Relaxed surfaces of Zr3N (P-31m)

Miller indices refer to the conventional cell with roughly a = 5.7 Å, c = 5.2 Å. A slab's termination, or an adsorbate's site, needn't be the most stable one. Unless it was free, the lattice is the bulk crystal's, which may come from another functional.

A (2-1-11) slab (10 N and 30 Zr atoms), relaxed in r2SCAN:
40
Lattice="7.7451 0 0 1.4159 7.6145 0 0 0 25.5388" pbc="T T F"
Zr 5.701 4.738 7.619
Zr 7.867 2.366 7.686
N 5.615 2.585 7.722
N 3.568 5.047 7.722
Zr 3.764 7.302 7.686
Zr 5.392 0.386 8.047
Zr 1.365 5.231 8.047
Zr 3.382 2.811 8.08
Zr 0.156 0.13 10.013
Zr 5.859 2.659 10.076
Zr 3.685 5.274 10.076
N 5.618 0.392 10.243
N 1.413 5.451 10.243
Zr 6.913 5.746 10.344
Zr 3.374 0.598 10.522
Zr 1.205 3.208 10.522
Zr 5.778 0.567 12.493
Zr 1.614 5.577 12.493
Zr 3.668 3.049 12.633
N 3.538 0.769 12.769
N 1.403 3.338 12.769
Zr 1.273 1.058 12.906
Zr 6.909 3.54 13.046
Zr 4.743 6.145 13.046
Zr 3.737 0.899 15.016
Zr 1.567 3.509 15.016
Zr 7.189 5.976 15.195
N 7.069 3.715 15.296
N 4.945 6.27 15.296
Zr 6.827 1.448 15.463
Zr 4.785 3.977 15.525
Zr 2.672 6.448 15.463
Zr 1.56 1.297 17.459
Zr 7.294 3.721 17.492
Zr 4.992 6.491 17.492
N 7.072 1.522 17.817
N 2.789 6.674 17.817
Zr 4.82 1.742 17.853
Zr 2.593 4.42 17.853
Zr 8.402 6.983 17.92

A (0001) slab (6 N and 18 Zr atoms), relaxed in r2SCAN:
24
Lattice="5.7166 0 0 -2.8583 4.9507 0 0 0 28.0098" pbc="T T F"
Zr 3.7 0 7.53
Zr 1.009 1.747 7.53
Zr -1.85 3.204 7.53
N 2.858 1.65 8.805
N 0 3.3 8.805
Zr 1.968 0 10.045
Zr -0.984 1.705 10.045
Zr 1.874 3.246 10.045
Zr 3.742 0 12.734
Zr 0.987 1.71 12.734
Zr -1.871 3.241 12.734
N 2.858 1.65 14.005
N 0 3.3 14.005
Zr 1.974 0 15.276
Zr -0.987 1.71 15.276
Zr 1.871 3.241 15.276
Zr 3.748 0 17.965
Zr 0.984 1.705 17.965
Zr -1.874 3.246 17.965
N 2.858 1.65 19.205
N 0 3.3 19.205
Zr 2.017 0 20.48
Zr -1.009 1.747 20.48
Zr 1.85 3.204 20.48

A (10-10) slab (6 N and 18 Zr atoms), relaxed in r2SCAN with the first 8 atoms held:
24
Lattice="5.2255 0 0 0 5.7166 0 0 0 28.202" pbc="T T F"
Zr 1.279 0.989 12.514
N 0 2.858 12.451
Zr 3.946 4.727 12.514
Zr 3.946 1.869 14.038
Zr 1.279 3.848 14.038
N 0 0 14.101
Zr 1.279 0.879 15.751
Zr 3.946 4.837 15.751
Zr 4.096 1.728 7.579
Zr 1.129 3.989 7.579
N 0 0 7.844
Zr 1.435 1.051 9.116
N 0 2.858 9.086
Zr 3.79 4.665 9.116
Zr 3.974 1.967 10.819
Zr 1.252 3.749 10.819
N 0 0 17.38
Zr 3.983 1.873 17.464
Zr 1.243 3.843 17.464
Zr 1.311 0.966 18.97
Zr 3.915 4.751 18.97
N 0 2.858 19.16
Zr 3.971 1.768 20.566
Zr 1.254 3.949 20.566

A (2-1-12) slab (12 N and 36 Zr atoms), relaxed in r2SCAN:
48
Lattice="7.7451 0 0 0 9.9015 0 0 0 25.3443" pbc="T T F"
Zr 0.564 0 7.74
Zr 0.438 3.138 7.732
Zr 0.438 6.763 7.732
N 2.095 1.611 7.818
N 2.095 8.29 7.818
Zr 3.539 0 8.177
Zr 3.609 3.202 8.222
Zr 3.609 6.7 8.222
Zr 6.093 1.728 9.535
Zr 6.172 4.951 9.479
Zr 6.093 8.173 9.535
N 7.727 3.295 9.802
N 7.727 6.606 9.802
Zr 1.553 4.951 10.012
Zr 1.594 1.695 10.13
Zr 1.594 8.207 10.13
Zr 4.106 0 11.367
Zr 4.034 3.246 11.414
Zr 4.034 6.656 11.414
N 5.626 1.654 11.734
N 5.626 8.247 11.734
Zr 7.234 3.234 11.967
Zr 7.234 6.668 11.967
Zr 7.135 0 12.071
Zr 2.026 4.951 13.273
Zr 1.927 1.717 13.377
Zr 1.927 8.185 13.377
N 3.535 3.297 13.61
N 3.535 6.605 13.61
Zr 5.127 1.705 13.931
Zr 5.127 8.196 13.931
Zr 5.055 4.951 13.977
Zr 7.567 3.256 15.215
Zr 7.567 6.645 15.215
Zr 7.608 0 15.332
N 1.434 1.656 15.542
N 1.434 8.246 15.542
Zr 3.068 3.223 15.81
Zr 3.068 6.679 15.81
Zr 2.989 0 15.865
Zr 5.552 1.749 17.123
Zr 5.552 8.153 17.123
Zr 5.622 4.951 17.167
N 7.066 3.339 17.526
N 7.066 6.562 17.526
Zr 0.978 1.812 17.612
Zr 0.851 4.951 17.604
Zr 0.978 8.089 17.612
